Relaxed structures from a DFT study of the reaction Ge (second layer) + Si (top layer) → Ge (top layer) + Si (second layer) (direct exchange between the top two layers; the two bonded atoms swap places directly, with no adatom or vacancy to help) on clean Si(001)-2×1

They can include metastable forms and reference structures, such as a clean host or a free molecule. Learned potentials proposed many of the starting structures, and made any amorphous part.

A slab (GeH32Si111), relaxed in r2SCAN+rVV10 with the first 64 atoms held:
144
Lattice="15.3748 0 0 0 15.3748 0 0 0 22.5" pbc="T T F"
H 1.922 0.789 6
H 5.766 0.789 6
H 9.609 0.789 6
H 13.453 0.789 6
H 1.922 3.055 6
H 5.766 3.055 6
H 9.609 3.055 6
H 13.453 3.055 6
H 1.922 4.633 6
H 5.766 4.633 6
H 9.609 4.633 6
H 13.453 4.633 6
H 1.922 6.899 6
H 5.766 6.899 6
H 9.609 6.899 6
H 13.453 6.899 6
H 1.922 8.476 6
H 5.766 8.476 6
H 9.609 8.476 6
H 13.453 8.476 6
H 1.922 10.742 6
H 5.766 10.742 6
H 9.609 10.742 6
H 13.453 10.742 6
H 1.922 12.32 6
H 5.766 12.32 6
H 9.609 12.32 6
H 13.453 12.32 6
H 1.922 14.586 6
H 5.766 14.586 6
H 9.609 14.586 6
H 13.453 14.586 6
Si 1.922 1.922 6.968
Si 5.766 1.922 6.968
Si 9.609 1.922 6.968
Si 13.453 1.922 6.968
Si 1.922 5.766 6.968
Si 5.766 5.766 6.968
Si 9.609 5.766 6.968
Si 13.453 5.766 6.968
Si 1.922 9.609 6.968
Si 5.766 9.609 6.968
Si 9.609 9.609 6.968
Si 13.453 9.609 6.968
Si 1.922 13.453 6.968
Si 5.766 13.453 6.968
Si 9.609 13.453 6.968
Si 13.453 13.453 6.968
Si 0 1.922 8.327
Si 3.844 1.922 8.327
Si 7.687 1.922 8.327
Si 11.531 1.922 8.327
Si 0 5.766 8.327
Si 3.844 5.766 8.327
Si 7.687 5.766 8.327
Si 11.531 5.766 8.327
Si 0 9.609 8.327
Si 3.844 9.609 8.327
Si 7.687 9.609 8.327
Si 11.531 9.609 8.327
Si 0 13.453 8.327
Si 3.844 13.453 8.327
Si 7.687 13.453 8.327
Si 11.531 13.453 8.327
Si 3.909 0 9.682
Si 7.669 0 9.686
Si 11.595 0 9.68
Si 15.361 0 9.684
Si 3.86 3.843 9.685
Si 7.623 3.844 9.684
Si 11.546 3.844 9.684
Si 15.311 3.843 9.681
Si 3.911 7.687 9.683
Si 7.67 7.687 9.687
Si 11.593 7.687 9.683
Si 15.36 7.687 9.685
Si 3.86 11.532 9.685
Si 7.623 11.53 9.684
Si 11.546 11.531 9.684
Si 15.311 11.531 9.681
Si 1.955 0 10.94
Si 9.64 0 10.938
Si 1.89 3.843 10.94
Si 9.578 3.845 10.944
Si 1.956 7.688 10.939
Si 9.639 7.687 10.944
Si 1.89 11.532 10.94
Si 9.578 11.529 10.943
Si 5.793 0 11.144
Si 13.482 0 11.138
Si 5.735 3.841 11.142
Si 13.425 3.843 11.138
Si 5.796 7.687 11.148
Si 13.481 7.688 11.139
Si 5.735 11.533 11.142
Si 13.425 11.531 11.138
Si 1.921 1.922 12.267
Si 9.611 1.92 12.266
Si 1.922 5.766 12.266
Si 9.613 5.766 12.273
Si 1.921 9.609 12.267
Si 9.612 9.608 12.274
Si 1.921 13.454 12.267
Si 9.611 13.454 12.265
Si 13.453 1.921 12.544
Si 13.452 5.764 12.545
Si 13.452 9.611 12.545
Si 13.453 13.453 12.545
Si 5.764 1.921 12.554
Si 5.762 5.761 12.554
Si 5.762 9.614 12.554
Si 5.764 13.454 12.554
Si 3.735 1.816 13.806
Si 11.428 1.815 13.8
Si 0.104 2.028 13.8
Si 7.795 2.021 13.802
Si 7.793 5.624 13.795
Si 0.104 5.659 13.799
Si 3.734 5.872 13.805
Si 11.432 5.88 13.809
Si 3.734 9.506 13.805
Si 11.432 9.495 13.809
Si 0.104 9.716 13.799
Si 7.792 9.749 13.796
Si 0.104 13.346 13.8
Si 7.796 13.352 13.801
Si 3.734 13.561 13.805
Si 11.427 13.56 13.799
Si 0.984 -0.001 14.538
Si 8.691 -0.001 14.532
Si 2.841 3.844 14.535
Si 10.549 3.847 14.533
Si 0.987 7.687 14.535
Si 2.841 11.533 14.536
Si 10.549 11.529 14.533
Ge 8.661 7.687 14.618
Si 3.208 0.001 15.263
Si 10.913 0 15.262
Si 0.617 3.843 15.259
Si 8.325 3.828 15.258
Si 3.211 7.688 15.261
Si 10.971 7.688 15.301
Si 0.617 11.531 15.259
Si 8.325 11.545 15.258

A slab (GeH32Si111), relaxed in r2SCAN+rVV10 with the first 64 atoms held:
144
Lattice="15.3748 0 0 0 15.3748 0 0 0 22.5" pbc="T T F"
H 1.922 0.789 6
H 5.766 0.789 6
H 9.609 0.789 6
H 13.453 0.789 6
H 1.922 3.055 6
H 5.766 3.055 6
H 9.609 3.055 6
H 13.453 3.055 6
H 1.922 4.633 6
H 5.766 4.633 6
H 9.609 4.633 6
H 13.453 4.633 6
H 1.922 6.899 6
H 5.766 6.899 6
H 9.609 6.899 6
H 13.453 6.899 6
H 1.922 8.476 6
H 5.766 8.476 6
H 9.609 8.476 6
H 13.453 8.476 6
H 1.922 10.742 6
H 5.766 10.742 6
H 9.609 10.742 6
H 13.453 10.742 6
H 1.922 12.32 6
H 5.766 12.32 6
H 9.609 12.32 6
H 13.453 12.32 6
H 1.922 14.586 6
H 5.766 14.586 6
H 9.609 14.586 6
H 13.453 14.586 6
Si 1.922 1.922 6.968
Si 5.766 1.922 6.968
Si 9.609 1.922 6.968
Si 13.453 1.922 6.968
Si 1.922 5.766 6.968
Si 5.766 5.766 6.968
Si 9.609 5.766 6.968
Si 13.453 5.766 6.968
Si 1.922 9.609 6.968
Si 5.766 9.609 6.968
Si 9.609 9.609 6.968
Si 13.453 9.609 6.968
Si 1.922 13.453 6.968
Si 5.766 13.453 6.968
Si 9.609 13.453 6.968
Si 13.453 13.453 6.968
Si 0 1.922 8.327
Si 3.844 1.922 8.327
Si 7.687 1.922 8.327
Si 11.531 1.922 8.327
Si 0 5.766 8.327
Si 3.844 5.766 8.327
Si 7.687 5.766 8.327
Si 11.531 5.766 8.327
Si 0 9.609 8.327
Si 3.844 9.609 8.327
Si 7.687 9.609 8.327
Si 11.531 9.609 8.327
Si 0 13.453 8.327
Si 3.844 13.453 8.327
Si 7.687 13.453 8.327
Si 11.531 13.453 8.327
Si 3.908 -0.001 9.681
Si 7.673 0.001 9.689
Si 11.593 0.001 9.684
Si 15.361 0 9.683
Si 3.862 3.844 9.686
Si 7.621 3.844 9.681
Si 11.547 3.844 9.684
Si 15.312 3.844 9.679
Si 3.908 7.688 9.681
Si 7.673 7.686 9.689
Si 11.593 7.686 9.684
Si 15.361 7.688 9.683
Si 3.86 11.531 9.686
Si 7.621 11.531 9.682
Si 11.546 11.531 9.684
Si 15.31 11.531 9.68
Si 1.955 -0.001 10.94
Si 1.891 3.843 10.939
Si 9.577 3.844 10.936
Si 1.955 7.689 10.94
Si 1.889 11.531 10.938
Si 9.576 11.531 10.939
Si 9.642 0.009 10.952
Si 9.642 7.679 10.952
Si 13.483 0 11.137
Si 5.737 3.844 11.145
Si 13.427 3.844 11.135
Si 5.792 7.69 11.142
Si 13.483 7.688 11.137
Si 5.736 11.531 11.145
Si 13.423 11.531 11.138
Si 5.792 15.372 11.142
Si 1.923 1.922 12.266
Si 9.602 1.936 12.28
Si 1.923 5.765 12.265
Si 9.603 5.751 12.28
Si 1.921 9.611 12.267
Si 9.607 9.609 12.268
Si 1.921 13.452 12.266
Si 9.606 13.453 12.268
Si 5.765 1.917 12.549
Si 13.459 1.923 12.54
Si 5.766 5.77 12.55
Si 13.459 5.765 12.54
Si 13.453 9.609 12.544
Si 13.453 13.453 12.544
Si 5.765 9.61 12.555
Si 5.765 13.452 12.556
Si 3.737 1.814 13.803
Si 11.439 1.828 13.798
Si 0.106 2.03 13.799
Si 7.784 2.024 13.813
Si 0.107 5.657 13.799
Si 7.784 5.661 13.813
Si 3.737 5.875 13.802
Si 11.438 5.861 13.798
Si 3.734 9.506 13.806
Si 11.428 9.501 13.798
Si 0.103 9.718 13.8
Si 7.794 9.717 13.808
Si 0.103 13.343 13.799
Si 7.794 13.343 13.809
Si 3.733 13.557 13.806
Si 11.428 13.562 13.798
Si 0.983 -0.001 14.534
Si 8.683 0 14.521
Si 2.854 3.844 14.535
Si 0.984 7.688 14.534
Si 8.684 7.685 14.521
Si 2.837 11.531 14.537
Si 10.552 11.532 14.539
Si 10.567 3.844 14.563
Si 10.906 0.007 15.248
Si 3.206 0 15.259
Si 0.63 3.844 15.256
Si 3.206 7.689 15.258
Si 10.907 7.681 15.251
Si 0.612 11.53 15.266
Si 8.329 11.53 15.262
Ge 8.269 3.843 15.413
